Relaxed structures from a DFT study of Co at the (11-21)[1-100] symmetric tilt grain boundary in hcp Ru

They can include metastable forms and reference structures, such as a clean host or a free molecule. Learned potentials proposed many of the starting structures, and made any amorphous part.

A periodic cell (CoRu159, net moment 1.8 μB), relaxed in r2SCAN with the first 28 atoms held:
160
Lattice="9.3673 0 0 -4.6836 8.9433 0 0 0 25.8807" pbc="T T T"
Ru 2.342 2.517 0
Ru 7.025 2.517 0
Ru 0 6.989 0
Ru 4.684 6.989 0
Ru 1.033 0.376 0.723
Ru 5.717 0.376 0.723
Ru -1.309 4.848 0.723
Ru 3.375 4.848 0.723
Ru 0.158 2.822 1.337
Ru 4.842 2.822 1.337
Ru -2.184 7.294 1.337
Ru 2.5 7.294 1.337
Ru 3.35 0.806 1.944
Ru 8.034 0.806 1.944
Ru 1.008 5.278 1.944
Ru 5.692 5.278 1.944
Ru 1.333 0.806 23.937
Ru 6.017 0.806 23.937
Ru -1.008 5.278 23.937
Ru 3.675 5.278 23.937
Ru -0.158 2.822 24.543
Ru 4.526 2.822 24.543
Ru -2.5 7.294 24.543
Ru 2.184 7.294 24.543
Ru 3.65 0.376 25.157
Ru 8.334 0.376 25.157
Ru 1.309 4.848 25.157
Ru 5.992 4.848 25.157
Ru 2.495 3.225 2.609
Ru 7.178 3.225 2.609
Ru 0.153 7.696 2.609
Ru 4.837 7.696 2.608
Ru 3.31 5.668 3.25
Ru 0.969 1.197 3.251
Ru 5.652 1.197 3.252
Ru -1.374 5.668 3.251
Ru 0.185 3.648 3.888
Ru 4.869 3.65 3.887
Ru -2.157 8.121 3.887
Ru 2.526 8.121 3.888
Ru 3.304 1.617 4.542
Ru 7.988 1.617 4.54
Ru 0.962 6.089 4.542
Ru 5.647 6.09 4.541
Ru 2.521 4.059 5.191
Ru 7.207 4.056 5.194
Ru 0.18 8.529 5.192
Ru 4.863 8.531 5.192
Ru 0.963 2.025 5.837
Ru 5.646 2.025 5.836
Ru -1.378 6.498 5.838
Ru 3.305 6.499 5.837
Ru 0.176 4.465 6.474
Ru 4.858 4.463 6.471
Ru -2.166 8.935 6.474
Ru 2.518 8.938 6.475
Ru 3.304 2.428 7.109
Ru 7.987 2.431 7.126
Ru 0.963 6.899 7.113
Ru 5.647 6.9 7.109
Ru 0.179 0.395 7.758
Ru 4.861 0.391 7.756
Ru -2.166 4.869 7.753
Ru 2.52 4.868 7.757
Ru 0.958 2.839 8.405
Ru 5.641 2.837 8.401
Ru -1.385 7.304 8.411
Ru 3.299 7.311 8.408
Ru 4.861 5.284 9.049
Ru 2.52 0.807 9.062
Ru 7.201 0.808 9.062
Ru 0.178 5.273 9.058
Ru -1.379 3.258 9.696
Ru 3.311 3.258 9.707
Ru -3.718 7.73 9.699
Ru 0.961 7.717 9.707
Ru 0.153 1.231 10.334
Ru 4.83 1.223 10.326
Ru 2.497 5.707 10.336
Ru -2.19 5.693 10.357
Ru 5.65 3.641 10.966
Ru 0.988 3.657 10.995
Ru -1.342 8.111 11.006
Ru 3.345 8.125 11.006
Ru 2.488 1.636 11.614
Ru 7.17 1.667 11.636
Ru 0.136 6.087 11.626
Ru 4.843 6.095 11.615
Co -1.278 4.072 12.214
Ru 3.357 4.086 12.217
Ru -3.659 8.561 12.225
Ru 1.031 8.563 12.215
Ru -0.011 1.974 12.922
Ru 4.697 1.953 12.919
Ru -2.302 6.425 12.911
Ru 2.344 6.428 12.942
Ru 6.014 4.099 13.597
Ru 1.317 4.106 13.67
Ru -1.035 8.582 13.661
Ru 3.647 8.569 13.662
Ru 2.179 1.66 14.28
Ru 6.875 1.668 14.281
Ru -0.146 6.137 14.276
Ru 4.534 6.126 14.275
Ru -0.996 3.682 14.868
Ru 3.695 3.676 14.869
Ru -3.344 8.141 14.879
Ru 1.339 8.15 14.888
Ru -0.149 1.255 15.537
Ru 4.532 1.256 15.544
Ru -2.49 5.718 15.534
Ru 2.2 5.725 15.547
Ru 1.38 3.28 16.186
Ru 6.061 3.281 16.174
Ru -0.968 7.753 16.183
Ru 3.719 7.754 16.187
Ru 2.158 0.827 16.823
Ru 6.841 0.828 16.823
Ru -0.182 5.301 16.822
Ru 4.504 5.296 16.819
Ru -0.959 2.861 17.462
Ru 3.724 2.858 17.474
Ru -3.303 7.327 17.473
Ru 1.38 7.328 17.476
Ru -0.18 0.414 18.125
Ru 4.503 0.414 18.125
Ru -2.521 4.885 18.12
Ru 2.163 4.885 18.128
Ru 1.378 2.445 18.77
Ru 6.062 2.447 18.766
Ru -0.965 6.917 18.771
Ru 3.719 6.917 18.771
Ru 2.164 0.004 19.407
Ru 6.847 0.006 19.407
Ru -0.178 4.475 19.406
Ru 4.507 4.476 19.408
Ru -0.967 2.04 20.044
Ru 3.717 2.04 20.043
Ru -3.308 6.511 20.042
Ru 1.375 6.512 20.044
Ru 2.16 4.07 20.689
Ru 6.844 4.069 20.687
Ru -0.182 8.541 20.689
Ru 4.502 8.541 20.688
Ru 1.378 1.627 21.337
Ru 6.061 1.628 21.338
Ru -0.964 6.098 21.339
Ru 3.719 6.099 21.339
Ru -0.187 3.656 21.992
Ru 4.497 3.656 21.992
Ru -2.529 8.127 21.992
Ru 2.155 8.128 21.992
Ru 3.714 1.203 22.631
Ru 8.397 1.203 22.63
Ru 1.372 5.674 22.631
Ru 6.056 5.674 22.63
Ru 2.186 3.227 23.272
Ru 6.87 3.228 23.272
Ru -0.156 7.699 23.272
Ru 4.528 7.699 23.272

A periodic cell (CoRu159, net moment 1.8 μB), relaxed in r2SCAN with the first 28 atoms held:
160
Lattice="9.3673 0 0 -4.6836 8.9433 0 0 0 25.8807" pbc="T T T"
Ru 2.342 2.517 0
Ru 7.025 2.517 0
Ru 0 6.989 0
Ru 4.684 6.989 0
Ru 1.033 0.376 0.723
Ru 5.717 0.376 0.723
Ru -1.309 4.848 0.723
Ru 3.375 4.848 0.723
Ru 0.158 2.822 1.337
Ru 4.842 2.822 1.337
Ru -2.184 7.294 1.337
Ru 2.5 7.294 1.337
Ru 3.35 0.806 1.944
Ru 8.034 0.806 1.944
Ru 1.008 5.278 1.944
Ru 5.692 5.278 1.944
Ru 1.333 0.806 23.937
Ru 6.017 0.806 23.937
Ru -1.008 5.278 23.937
Ru 3.675 5.278 23.937
Ru -0.158 2.822 24.543
Ru 4.526 2.822 24.543
Ru -2.5 7.294 24.543
Ru 2.184 7.294 24.543
Ru 3.65 0.376 25.157
Ru 8.334 0.376 25.157
Ru 1.309 4.848 25.157
Ru 5.992 4.848 25.157
Ru 2.499 3.229 2.608
Ru 7.182 3.23 2.608
Ru 0.157 7.702 2.609
Ru 4.841 7.702 2.609
Ru 5.655 1.204 3.249
Ru -1.369 5.676 3.249
Ru 3.314 5.677 3.249
Ru 0.972 1.203 3.251
Ru 0.191 3.659 3.888
Ru 4.874 3.66 3.888
Ru -2.151 8.131 3.887
Ru 2.533 8.13 3.889
Ru 3.31 1.628 4.543
Ru 7.996 1.631 4.54
Ru 0.969 6.101 4.542
Ru 5.653 6.102 4.542
Ru 2.53 4.073 5.193
Ru 7.214 4.075 5.192
Ru 0.189 8.545 5.192
Ru 4.872 8.545 5.193
Ru 0.973 2.044 5.837
Ru 5.659 2.042 5.834
Ru -1.369 6.517 5.839
Ru 3.315 6.515 5.837
Ru 2.528 0.013 6.485
Ru 7.212 0.011 6.47
Ru 0.187 4.481 6.475
Ru 4.869 4.482 6.472
Ru 3.32 2.45 7.108
Ru 7.999 2.45 7.111
Ru 0.975 6.915 7.111
Ru 5.658 6.922 7.112
Ru 0.191 0.422 7.758
Ru 4.876 0.419 7.752
Ru -2.149 4.891 7.757
Ru 2.535 4.887 7.758
Ru 0.975 2.858 8.408
Ru 5.659 2.869 8.399
Ru -1.367 7.335 8.406
Ru 3.313 7.333 8.41
Ru 2.537 0.836 9.056
Ru 7.216 0.837 9.066
Ru 0.195 5.3 9.066
Ru 4.877 5.316 9.056
Ru -1.362 3.294 9.694
Ru 3.32 3.286 9.71
Ru -3.704 7.762 9.699
Ru 0.985 7.757 9.694
Ru 0.168 1.265 10.339
Ru 4.86 1.256 10.315
Ru -2.183 5.737 10.339
Ru 2.502 5.723 10.342
Ru 1.024 3.671 11.006
Ru 5.688 3.68 10.996
Ru -1.333 8.174 11.017
Ru 3.348 8.156 10.999
Co 2.486 1.659 11.566
Ru 7.191 1.675 11.585
Ru 0.16 6.148 11.598
Ru 4.841 6.158 11.611
Ru -1.291 4.118 12.23
Ru 3.389 4.118 12.217
Ru -3.595 8.626 12.233
Ru 1.044 8.587 12.223
Ru 4.623 1.946 12.919
Ru 2.324 6.429 12.947
Ru -0.082 1.957 12.99
Ru -2.362 6.42 12.952
Ru 1.298 4.076 13.641
Ru 5.983 4.071 13.65
Ru -1.045 8.543 13.659
Ru 3.655 8.539 13.658
Ru 2.171 1.617 14.22
Ru 6.852 1.618 14.241
Ru -0.165 6.095 14.274
Ru 4.52 6.091 14.275
Ru -1.023 3.643 14.893
Ru 3.662 3.634 14.879
Ru -3.362 8.122 14.879
Ru 1.33 8.118 14.884
Ru -0.18 1.222 15.549
Ru 4.505 1.221 15.538
Ru -2.51 5.696 15.545
Ru 2.174 5.692 15.539
Ru 1.36 3.247 16.171
Ru 6.042 3.246 16.173
Ru -0.978 7.721 16.186
Ru 3.702 7.719 16.185
Ru 2.143 0.802 16.807
Ru 6.825 0.801 16.821
Ru -0.195 5.27 16.826
Ru 4.487 5.27 16.823
Ru -0.977 2.83 17.478
Ru 3.707 2.831 17.471
Ru -3.317 7.304 17.477
Ru 1.367 7.303 17.475
Ru -0.194 0.39 18.127
Ru 4.49 0.391 18.123
Ru -2.535 4.862 18.125
Ru 2.149 4.86 18.122
Ru 1.365 2.423 18.766
Ru 6.048 2.425 18.769
Ru -0.977 6.896 18.769
Ru 3.707 6.894 18.77
Ru -0.189 4.458 19.407
Ru 4.495 4.457 19.406
Ru -2.53 8.931 19.404
Ru 2.153 8.93 19.404
Ru -0.976 2.024 20.045
Ru 3.707 2.023 20.043
Ru -3.318 6.495 20.043
Ru 1.366 6.495 20.043
Ru 2.152 4.055 20.688
Ru 6.836 4.055 20.689
Ru -0.19 8.527 20.688
Ru 4.493 8.527 20.688
Ru 1.371 1.615 21.338
Ru 6.055 1.615 21.338
Ru -0.97 6.087 21.34
Ru 3.713 6.086 21.339
Ru -0.192 3.647 21.992
Ru 4.492 3.647 21.992
Ru -2.534 8.118 21.991
Ru 2.15 8.118 21.992
Ru 3.709 1.196 22.63
Ru 8.393 1.195 22.631
Ru 1.368 5.667 22.631
Ru 6.051 5.667 22.631
Ru 2.183 3.223 23.271
Ru 6.867 3.223 23.272
Ru -0.158 7.695 23.271
Ru 4.526 7.695 23.272

A periodic cell (CoRu159, net moment 1.8 μB), relaxed in r2SCAN with the first 28 atoms held:
160
Lattice="9.3673 0 0 -4.6836 8.9433 0 0 0 25.8807" pbc="T T T"
Ru 2.342 2.517 0
Ru 7.025 2.517 0
Ru 0 6.989 0
Ru 4.684 6.989 0
Ru 1.033 0.376 0.723
Ru 5.717 0.376 0.723
Ru -1.309 4.848 0.723
Ru 3.375 4.848 0.723
Ru 0.158 2.822 1.337
Ru 4.842 2.822 1.337
Ru -2.184 7.294 1.337
Ru 2.5 7.294 1.337
Ru 3.35 0.806 1.944
Ru 8.034 0.806 1.944
Ru 1.008 5.278 1.944
Ru 5.692 5.278 1.944
Ru 1.333 0.806 23.937
Ru 6.017 0.806 23.937
Ru -1.008 5.278 23.937
Ru 3.675 5.278 23.937
Ru -0.158 2.822 24.543
Ru 4.526 2.822 24.543
Ru -2.5 7.294 24.543
Ru 2.184 7.294 24.543
Ru 3.65 0.376 25.157
Ru 8.334 0.376 25.157
Ru 1.309 4.848 25.157
Ru 5.992 4.848 25.157
Ru 2.5 3.227 2.608
Ru 7.183 3.227 2.609
Ru 0.158 7.699 2.609
Ru 4.841 7.698 2.609
Ru 0.975 1.2 3.25
Ru -1.368 5.671 3.25
Ru 3.316 5.671 3.25
Ru 5.658 1.199 3.25
Ru 0.193 3.652 3.888
Ru 4.877 3.653 3.888
Ru -2.149 8.124 3.89
Ru 2.535 8.125 3.889
Ru 3.315 1.622 4.541
Ru 7.998 1.621 4.542
Ru 0.973 6.093 4.541
Ru 5.657 6.093 4.541
Ru 2.534 4.064 5.191
Ru 7.218 4.064 5.193
Ru 0.193 8.535 5.193
Ru 4.876 8.535 5.191
Ru 0.978 2.03 5.837
Ru 5.663 2.032 5.837
Ru -1.364 6.503 5.838
Ru 3.32 6.504 5.837
Ru 0.191 4.471 6.473
Ru 4.876 4.471 6.474
Ru -2.149 8.941 6.473
Ru 2.535 8.942 6.476
Ru 3.324 2.434 7.109
Ru 8.007 2.436 7.113
Ru 0.981 6.907 7.111
Ru 5.664 6.909 7.113
Ru 0.201 0.407 7.769
Ru 4.884 0.404 7.756
Ru -2.144 4.874 7.759
Ru 2.539 4.875 7.753
Ru 0.983 2.848 8.402
Ru 5.666 2.845 8.408
Ru -1.362 7.315 8.407
Ru 3.322 7.315 8.405
Ru 2.549 0.815 9.056
Ru 7.232 0.817 9.06
Ru 0.201 5.287 9.061
Ru 4.89 5.288 9.061
Ru -1.353 3.261 9.706
Ru 3.335 3.273 9.689
Ru -3.691 7.74 9.705
Ru 0.988 7.742 9.701
Ru 0.179 1.243 10.332
Ru 4.859 1.242 10.348
Ru -2.167 5.702 10.348
Ru 2.507 5.712 10.334
Ru 1.023 3.656 11.002
Ru 5.709 3.658 11.005
Ru -1.323 8.126 10.99
Ru 3.36 8.138 10.992
Ru 2.543 1.642 11.582
Ru 7.226 1.64 11.633
Ru 0.178 6.11 11.611
Ru 4.852 6.12 11.607
Ru 3.391 4.1 12.226
Ru 1.053 8.569 12.24
Ru -1.271 4.083 12.255
Ru -3.634 8.604 12.256
Co -0.002 1.951 12.939
Ru 4.685 1.961 12.938
Ru -2.354 6.435 12.939
Ru 2.36 6.434 12.935
Ru 1.262 4.088 13.622
Ru -1.06 8.573 13.639
Ru 3.627 8.607 13.624
Ru 5.97 4.105 13.653
Ru 2.135 1.644 14.247
Ru 6.821 1.647 14.299
Ru -0.184 6.116 14.275
Ru 4.51 6.125 14.278
Ru -1.026 3.66 14.878
Ru 3.655 3.661 14.875
Ru -3.363 8.142 14.888
Ru 1.32 8.131 14.89
Ru -0.182 1.246 15.548
Ru 4.505 1.246 15.532
Ru -2.508 5.715 15.546
Ru 2.166 5.704 15.532
Ru 1.35 3.266 16.175
Ru 6.03 3.277 16.191
Ru -0.991 7.747 16.181
Ru 3.688 7.745 16.177
Ru 2.132 0.819 16.82
Ru 6.815 0.817 16.824
Ru -0.205 5.289 16.819
Ru 4.473 5.29 16.819
Ru 3.698 2.848 17.472
Ru -0.986 2.851 17.478
Ru -3.325 7.318 17.475
Ru 1.36 7.317 17.473
Ru -0.203 0.41 18.112
Ru 4.481 0.407 18.125
Ru -2.541 4.878 18.128
Ru 2.142 4.877 18.121
Ru 1.358 2.439 18.767
Ru 6.041 2.437 18.771
Ru -0.983 6.911 18.77
Ru 3.701 6.912 18.768
Ru 2.147 0 19.404
Ru -0.194 4.471 19.407
Ru 4.489 4.471 19.406
Ru 2.147 8.941 19.407
Ru -0.981 2.033 20.043
Ru 3.701 2.035 20.043
Ru -3.323 6.507 20.043
Ru 1.361 6.505 20.042
Ru 2.147 4.066 20.687
Ru 6.831 4.066 20.689
Ru -0.195 8.537 20.687
Ru 4.488 8.537 20.69
Ru 1.367 1.623 21.337
Ru 6.051 1.624 21.34
Ru -0.974 6.095 21.339
Ru 3.709 6.095 21.338
Ru -0.195 3.653 21.992
Ru 4.489 3.653 21.991
Ru -2.537 8.126 21.991
Ru 2.147 8.125 21.99
Ru 3.708 1.201 22.631
Ru 8.391 1.201 22.631
Ru 1.366 5.672 22.631
Ru 6.05 5.673 22.631
Ru 2.182 3.227 23.271
Ru 6.865 3.227 23.272
Ru -0.16 7.698 23.272
Ru 4.523 7.698 23.271

A periodic cell (CoRu159, net moment 1.8 μB), relaxed in r2SCAN with the first 28 atoms held:
160
Lattice="9.3673 0 0 -4.6836 8.9433 0 0 0 25.8807" pbc="T T T"
Ru 2.342 2.517 0
Ru 7.025 2.517 0
Ru 0 6.989 0
Ru 4.684 6.989 0
Ru 1.033 0.376 0.723
Ru 5.717 0.376 0.723
Ru -1.309 4.848 0.723
Ru 3.375 4.848 0.723
Ru 0.158 2.822 1.337
Ru 4.842 2.822 1.337
Ru -2.184 7.294 1.337
Ru 2.5 7.294 1.337
Ru 3.35 0.806 1.944
Ru 8.034 0.806 1.944
Ru 1.008 5.278 1.944
Ru 5.692 5.278 1.944
Ru 1.333 0.806 23.937
Ru 6.017 0.806 23.937
Ru -1.008 5.278 23.937
Ru 3.675 5.278 23.937
Ru -0.158 2.822 24.543
Ru 4.526 2.822 24.543
Ru -2.5 7.294 24.543
Ru 2.184 7.294 24.543
Ru 3.65 0.376 25.157
Ru 8.334 0.376 25.157
Ru 1.309 4.848 25.157
Ru 5.992 4.848 25.157
Ru 2.497 3.232 2.608
Ru 7.182 3.233 2.607
Ru 0.156 7.705 2.608
Ru 4.839 7.705 2.607
Ru 0.97 1.209 3.249
Ru -1.371 5.681 3.249
Ru 3.311 5.681 3.25
Ru 5.653 1.208 3.251
Ru 0.189 3.664 3.889
Ru 4.871 3.666 3.887
Ru -2.153 8.137 3.888
Ru 2.53 8.137 3.889
Ru 3.308 1.637 4.542
Ru 7.99 1.638 4.542
Ru 0.966 6.108 4.541
Ru 5.649 6.111 4.54
Ru 2.527 4.083 5.192
Ru 7.209 4.082 5.191
Ru 0.184 8.555 5.192
Ru 4.868 8.556 5.194
Ru 0.97 2.056 5.847
Ru 5.654 2.054 5.835
Ru -1.373 6.525 5.837
Ru 3.31 6.523 5.838
Ru 2.523 0.024 6.472
Ru 7.206 0.018 6.472
Ru 0.179 4.495 6.471
Ru 4.867 4.495 6.472
Ru 3.313 2.465 7.109
Ru 7.994 2.463 7.107
Ru 0.967 6.93 7.11
Ru 5.651 6.933 7.109
Ru 0.183 0.435 7.754
Ru 4.87 0.433 7.758
Ru -2.159 4.908 7.75
Ru 2.527 4.902 7.756
Ru 0.968 2.88 8.409
Ru 5.651 2.879 8.415
Ru 3.306 7.345 8.414
Ru -1.377 7.357 8.405
Ru 7.21 0.85 9.056
Ru 2.534 0.854 9.061
Ru 0.196 5.326 9.064
Ru 4.876 5.328 9.056
Ru -1.364 3.309 9.679
Ru 3.316 3.316 9.698
Ru -3.706 7.789 9.69
Ru 0.975 7.775 9.696
Ru 4.837 1.279 10.34
Ru 2.479 5.74 10.347
Ru -2.183 5.753 10.337
Ru 0.155 1.291 10.354
Co 1.013 3.695 10.955
Ru 5.697 3.702 10.988
Ru -1.337 8.186 11.01
Ru 3.345 8.174 10.995
Ru 2.464 1.736 11.588
Ru 7.198 1.692 11.584
Ru 0.161 6.168 11.577
Ru 4.849 6.18 11.579
Ru -1.231 4.12 12.227
Ru -3.624 8.608 12.234
Ru 1.052 8.605 12.228
Ru 3.469 4.149 12.268
Ru 2.311 6.428 12.948
Ru -0.038 1.934 12.969
Ru 4.629 1.939 12.969
Ru -2.383 6.42 12.959
Ru 1.32 4.038 13.598
Ru 5.996 4.05 13.625
Ru -1.022 8.518 13.672
Ru 3.656 8.525 13.667
Ru 2.191 1.594 14.253
Ru 6.86 1.599 14.255
Ru -0.151 6.058 14.251
Ru 4.529 6.065 14.259
Ru -0.999 3.621 14.882
Ru 3.684 3.622 14.893
Ru -3.354 8.097 14.89
Ru 1.33 8.095 14.885
Ru -2.504 5.673 15.532
Ru 2.175 5.669 15.528
Ru -0.167 1.203 15.551
Ru 4.521 1.202 15.551
Ru 1.369 3.23 16.163
Ru 6.056 3.231 16.176
Ru -0.972 7.697 16.182
Ru 3.71 7.694 16.182
Ru 2.152 0.783 16.827
Ru 6.837 0.782 16.823
Ru -0.189 5.252 16.819
Ru 4.495 5.251 16.824
Ru -0.968 2.816 17.475
Ru 3.716 2.815 17.478
Ru -3.31 7.286 17.474
Ru 1.374 7.285 17.473
Ru -0.185 0.374 18.125
Ru 4.498 0.373 18.127
Ru -2.527 4.848 18.124
Ru 2.155 4.846 18.12
Ru 1.371 2.412 18.766
Ru 6.055 2.412 18.767
Ru -0.971 6.881 18.769
Ru 3.713 6.881 18.77
Ru -0.182 4.446 19.404
Ru 4.501 4.447 19.406
Ru -2.525 8.918 19.405
Ru 2.158 8.917 19.405
Ru -0.971 2.012 20.042
Ru 3.713 2.012 20.043
Ru -3.313 6.485 20.044
Ru 1.371 6.484 20.043
Ru 2.156 4.046 20.687
Ru 6.839 4.046 20.688
Ru -0.186 8.517 20.689
Ru 4.498 8.517 20.69
Ru 1.375 1.607 21.338
Ru 6.058 1.607 21.339
Ru -0.967 6.078 21.339
Ru 3.716 6.078 21.339
Ru -0.189 3.64 21.991
Ru 4.495 3.64 21.992
Ru -2.53 8.112 21.992
Ru 2.153 8.112 21.992
Ru 3.711 1.191 22.631
Ru 8.394 1.191 22.63
Ru 1.369 5.662 22.63
Ru 6.053 5.662 22.631
Ru 2.186 3.22 23.271
Ru 6.869 3.22 23.271
Ru -0.156 7.691 23.271
Ru 4.527 7.692 23.271

A periodic cell (CoRu159, net moment 1.4 μB), relaxed in r2SCAN with the first 28 atoms held:
160
Lattice="9.3673 0 0 -4.6836 8.9433 0 0 0 25.8807" pbc="T T T"
Ru 2.342 2.517 0
Ru 7.025 2.517 0
Ru 0 6.989 0
Ru 4.684 6.989 0
Ru 1.033 0.376 0.723
Ru 5.717 0.376 0.723
Ru -1.309 4.848 0.723
Ru 3.375 4.848 0.723
Ru 0.158 2.822 1.337
Ru 4.842 2.822 1.337
Ru -2.184 7.294 1.337
Ru 2.5 7.294 1.337
Ru 3.35 0.806 1.944
Ru 8.034 0.806 1.944
Ru 1.008 5.278 1.944
Ru 5.692 5.278 1.944
Ru 1.333 0.806 23.937
Ru 6.017 0.806 23.937
Ru -1.008 5.278 23.937
Ru 3.675 5.278 23.937
Ru -0.158 2.822 24.543
Ru 4.526 2.822 24.543
Ru -2.5 7.294 24.543
Ru 2.184 7.294 24.543
Ru 3.65 0.376 25.157
Ru 8.334 0.376 25.157
Ru 1.309 4.848 25.157
Ru 5.992 4.848 25.157
Ru 2.496 3.227 2.608
Ru 7.181 3.227 2.608
Ru 0.155 7.698 2.609
Ru 4.838 7.699 2.608
Ru 5.655 1.2 3.249
Ru -1.371 5.671 3.25
Ru 3.312 5.671 3.25
Ru 0.97 1.199 3.252
Ru 0.188 3.652 3.888
Ru 4.872 3.654 3.886
Ru -2.153 8.125 3.889
Ru 2.531 8.125 3.887
Ru 3.309 1.621 4.539
Ru 7.991 1.623 4.541
Ru 0.967 6.094 4.54
Ru 5.65 6.096 4.542
Ru 2.527 4.063 5.191
Ru 7.211 4.064 5.192
Ru 0.184 8.538 5.192
Ru 4.867 8.538 5.203
Ru 0.971 2.032 5.837
Ru 5.653 2.035 5.836
Ru -1.372 6.5 5.837
Ru 3.311 6.505 5.835
Ru 2.525 0.001 6.47
Ru 7.207 0.002 6.47
Ru 0.184 4.469 6.473
Ru 4.866 4.469 6.474
Ru 3.313 2.436 7.108
Ru 7.996 2.433 7.11
Ru 0.969 6.909 7.11
Ru 5.656 6.909 7.108
Ru 0.185 0.409 7.766
Ru 4.872 0.406 7.763
Ru -2.154 4.876 7.758
Ru 2.527 4.878 7.751
Ru 0.96 2.85 8.416
Ru 5.649 2.85 8.404
Ru -1.372 7.321 8.4
Ru 3.308 7.317 8.404
Ru 2.523 0.819 9.056
Ru 7.226 0.823 9.059
Ru 0.19 5.285 9.057
Ru 4.872 5.292 9.054
Ru -1.349 3.268 9.699
Ru 3.31 3.271 9.694
Ru -3.716 7.748 9.706
Ru 0.973 7.743 9.691
Co 0.154 1.244 10.314
Ru 4.838 1.244 10.331
Ru -2.186 5.716 10.329
Ru 2.497 5.719 10.338
Ru 0.999 3.66 10.978
Ru 5.692 3.665 10.989
Ru -1.337 8.131 10.998
Ru 3.367 8.148 10.989
Ru 2.477 1.641 11.595
Ru 7.182 1.654 11.604
Ru 0.163 6.122 11.6
Ru 4.838 6.125 11.6
Ru -1.309 4.108 12.219
Ru 3.382 4.092 12.218
Ru -3.659 8.581 12.194
Ru 1.045 8.567 12.216
Ru -0.01 1.944 12.908
Ru 4.693 1.95 12.91
Ru -2.36 6.439 12.945
Ru 2.351 6.426 12.929
Ru 1.298 4.09 13.644
Ru 5.979 4.094 13.652
Ru -1.027 8.569 13.657
Ru 3.638 8.567 13.654
Ru 2.17 1.643 14.271
Ru 6.853 1.647 14.283
Ru -0.169 6.113 14.27
Ru 4.526 6.122 14.276
Ru -1.012 3.661 14.88
Ru 3.669 3.663 14.878
Ru -3.351 8.135 14.877
Ru 1.325 8.132 14.879
Ru -0.156 1.244 15.534
Ru 4.523 1.243 15.543
Ru -2.499 5.713 15.54
Ru 2.179 5.713 15.539
Ru 1.364 3.269 16.18
Ru 6.047 3.271 16.184
Ru -0.976 7.741 16.183
Ru 3.709 7.742 16.183
Ru 2.146 0.816 16.819
Ru 6.829 0.816 16.82
Ru -0.192 5.288 16.822
Ru 4.488 5.287 16.822
Ru -0.971 2.846 17.473
Ru 3.712 2.848 17.475
Ru -3.313 7.318 17.472
Ru 1.372 7.317 17.475
Ru -0.189 0.405 18.124
Ru 4.496 0.405 18.124
Ru -2.53 4.876 18.127
Ru 2.154 4.875 18.125
Ru 1.369 2.437 18.769
Ru 6.053 2.437 18.77
Ru -0.973 6.909 18.77
Ru 3.711 6.909 18.77
Ru -0.185 4.469 19.406
Ru 4.499 4.47 19.407
Ru -2.527 8.941 19.405
Ru 2.157 8.941 19.406
Ru -0.973 2.033 20.043
Ru 3.711 2.033 20.043
Ru -3.315 6.505 20.044
Ru 1.369 6.505 20.043
Ru 2.154 4.064 20.689
Ru 6.838 4.064 20.689
Ru -0.188 8.536 20.689
Ru 4.496 8.536 20.688
Ru 1.373 1.622 21.338
Ru 6.057 1.622 21.339
Ru -0.968 6.094 21.339
Ru 3.715 6.094 21.339
Ru -0.19 3.652 21.992
Ru 4.493 3.652 21.992
Ru -2.532 8.124 21.992
Ru 2.152 8.124 21.992
Ru 3.711 1.2 22.631
Ru 8.395 1.2 22.631
Ru 1.369 5.671 22.631
Ru 6.053 5.672 22.631
Ru 2.184 3.226 23.272
Ru 6.868 3.226 23.272
Ru -0.158 7.697 23.272
Ru 4.526 7.698 23.272
